Relaxed structures: R-3m Sb2Te3(0001) on P63/mmc WSe2(0001)

4 cells of Sb2Te3(0001) on 7 of WSe2(0001), with [11-20] along [5-4-10]; the film is strained by +1.9% and +1.9% in the plane and −2.4% along its normal. The learned potential PET-MAD placed the film on the substrate, for up to three pairs of terminations. DFT then relaxed up to 6 Å on each side of the interface, with the rest of the substrate held and the rest of the film rigid, and the same atoms of each slab alone.

The interface (24 Sb, 56 Se, 36 Te and 28 W atoms), relaxed in r2SCAN+rVV10:
144
Lattice="-1.6497 8.5719 0 -6.5986 -5.7146 0 0 0 67.2" pbc="T T F"
Se -6.592 -1.912 6.545
Se -3.293 -1.912 6.545
Se -4.942 0.946 6.545
Se -1.643 0.946 6.545
Se -6.592 3.803 6.545
Se -3.293 3.803 6.545
Se -1.643 6.66 6.545
W -6.595 -3.817 8.208
W -4.945 -0.959 8.208
W -1.646 -0.959 8.208
W -6.595 1.898 8.208
W -3.296 1.898 8.208
W -4.945 4.755 8.208
W -1.646 4.755 8.208
Se -6.595 -1.912 9.869
Se -3.296 -1.912 9.869
Se -4.945 0.945 9.869
Se -1.646 0.945 9.869
Se -6.595 3.803 9.869
Se -3.296 3.803 9.869
Se -1.646 6.66 9.869
Se -6.599 -3.81 13.184
Se -4.949 -0.952 13.184
Se -1.65 -0.952 13.184
Se -6.599 1.905 13.184
Se -3.299 1.905 13.184
Se -4.949 4.762 13.184
Se -1.65 4.762 13.184
W -6.599 -1.905 14.851
W -3.299 -1.905 14.851
W -4.949 0.952 14.851
W -1.65 0.952 14.851
W -6.599 3.81 14.851
W -3.299 3.81 14.851
W -1.65 6.667 14.851
Se -6.599 -3.81 16.517
Se -4.949 -0.952 16.517
Se -1.65 -0.952 16.517
Se -6.599 1.905 16.517
Se -3.299 1.905 16.517
Se -4.949 4.762 16.517
Se -1.65 4.762 16.517
Se -6.599 -1.905 19.726
Se -3.299 -1.905 19.726
Se -4.949 0.952 19.726
Se -1.65 0.952 19.726
Se -6.599 3.81 19.726
Se -3.299 3.81 19.726
Se -1.65 6.667 19.726
W -6.599 -3.81 21.392
W -4.949 -0.952 21.392
W -1.65 -0.952 21.392
W -6.599 1.905 21.392
W -3.299 1.905 21.392
W -4.949 4.762 21.392
W -1.65 4.762 21.392
Se -6.599 -1.905 23.059
Se -3.299 -1.905 23.059
Se -4.949 0.952 23.059
Se -1.65 0.952 23.059
Se -6.599 3.81 23.059
Se -3.299 3.81 23.059
Se -1.65 6.667 23.059
Se -6.601 -3.799 26.344
Se -4.953 -0.943 26.345
Se -1.647 -0.941 26.345
Se -6.596 1.909 26.344
Se -3.297 1.911 26.344
Se -4.948 4.772 26.335
Se -1.645 4.776 26.345
W -6.6 -1.897 28.015
W -3.301 -1.894 28.003
W -4.945 0.959 28.013
W -1.649 0.96 28.013
W -6.599 3.815 28.001
W -3.295 3.82 28.002
W -1.648 6.678 28.015
Se -6.593 -3.807 29.677
Se -4.949 -0.948 29.68
Se -1.656 -0.944 29.678
Se -6.59 1.916 29.678
Se -3.295 1.923 29.676
Se -4.949 4.771 29.65
Se -1.654 4.776 29.68
Te -4.041 0.487 33.207
Te -0.736 3.341 33.206
Te -4.862 4.769 33.246
Te -1.578 7.623 33.208
Sb -5.69 -4.259 34.886
Sb -2.383 -1.402 34.888
Sb -6.51 0.023 34.861
Sb -3.209 2.877 34.888
Te -4.871 -1.893 36.82
Te -1.563 0.965 36.828
Te -5.687 2.392 36.819
Te -2.389 5.254 36.82
Sb -4.037 0.499 38.77
Sb -0.738 3.357 38.77
Sb -4.862 4.785 38.77
Sb -1.562 7.642 38.77
Te -5.687 -4.264 40.434
Te -2.388 -1.406 40.434
Te -6.512 0.022 40.434
Te -3.212 2.88 40.434
Te -4.857 -1.882 43.364
Te -1.558 0.975 43.364
Te -5.682 2.404 43.364
Te -2.383 5.261 43.364
Sb -4.034 0.5 45.027
Sb -0.734 3.357 45.027
Sb -4.859 4.786 45.027
Sb -1.559 7.643 45.027
Te -5.684 -4.263 46.961
Te -2.385 -1.406 46.961
Te -6.509 0.023 46.961
Te -3.21 2.88 46.961
Sb -4.862 -1.882 48.896
Sb -1.562 0.975 48.896
Sb -5.687 2.404 48.896
Sb -2.387 5.261 48.896
Te -4.037 0.498 50.56
Te -0.738 3.356 50.56
Te -4.862 4.784 50.56
Te -1.563 7.642 50.56
Te -5.682 -4.263 53.49
Te -2.383 -1.406 53.49
Te -6.507 0.023 53.49
Te -3.208 2.88 53.49
Sb -4.859 -1.881 55.153
Sb -1.559 0.976 55.153
Sb -5.683 2.405 55.153
Sb -2.384 5.262 55.153
Te -4.036 0.499 57.084
Te -0.737 3.357 57.084
Te -4.861 4.785 57.084
Te -1.562 7.642 57.084
Sb -5.687 -4.262 59.027
Sb -2.388 -1.405 59.027
Sb -6.512 0.024 59.027
Sb -3.213 2.881 59.027
Te -4.862 -1.884 60.686
Te -1.562 0.974 60.686
Te -5.686 2.402 60.686
Te -2.387 5.26 60.686

The strained slab of R-3m Sb2Te3(0001) alone (24 Sb and 36 Te atoms), relaxed in r2SCAN+rVV10:
60
Lattice="-1.6497 8.5719 0 -6.5986 -5.7146 0 0 0 40.96" pbc="T T F"
Te -4.041 0.489 6.757
Te -0.742 3.346 6.755
Te -4.865 4.774 6.754
Te -1.566 7.631 6.756
Sb -5.686 -4.27 8.414
Sb -2.387 -1.414 8.414
Sb -6.511 0.014 8.414
Sb -3.212 2.872 8.414
Te -4.865 -1.89 10.357
Te -1.566 0.967 10.356
Te -5.69 2.396 10.357
Te -2.391 5.253 10.359
Sb -4.041 0.491 12.29
Sb -0.742 3.348 12.29
Sb -4.866 4.777 12.29
Sb -1.567 7.634 12.29
Te -5.691 -4.272 13.954
Te -2.392 -1.415 13.954
Te -6.516 0.014 13.954
Te -3.217 2.871 13.954
Te -4.862 -1.89 16.883
Te -1.562 0.967 16.883
Te -5.686 2.396 16.883
Te -2.387 5.253 16.883
Sb -4.038 0.492 18.547
Sb -0.739 3.349 18.547
Sb -4.863 4.778 18.547
Sb -1.564 7.635 18.547
Te -5.689 -4.271 20.48
Te -2.389 -1.414 20.48
Te -6.514 0.015 20.48
Te -3.214 2.872 20.48
Sb -4.866 -1.89 22.415
Sb -1.567 0.967 22.415
Sb -5.691 2.396 22.415
Sb -2.392 5.253 22.415
Te -4.042 0.49 24.079
Te -0.743 3.348 24.079
Te -4.867 4.776 24.079
Te -1.567 7.633 24.079
Te -5.686 -4.271 27.009
Te -2.387 -1.414 27.009
Te -6.511 0.015 27.009
Te -3.212 2.872 27.009
Sb -4.863 -1.889 28.672
Sb -1.564 0.968 28.672
Sb -5.688 2.397 28.672
Sb -2.389 5.254 28.672
Te -4.041 0.491 30.603
Te -0.741 3.348 30.603
Te -4.865 4.777 30.603
Te -1.566 7.634 30.603
Sb -5.692 -4.27 32.546
Sb -2.392 -1.413 32.546
Sb -6.516 0.016 32.546
Sb -3.217 2.873 32.546
Te -4.866 -1.892 34.206
Te -1.567 0.965 34.206
Te -5.691 2.394 34.206
Te -2.392 5.251 34.206
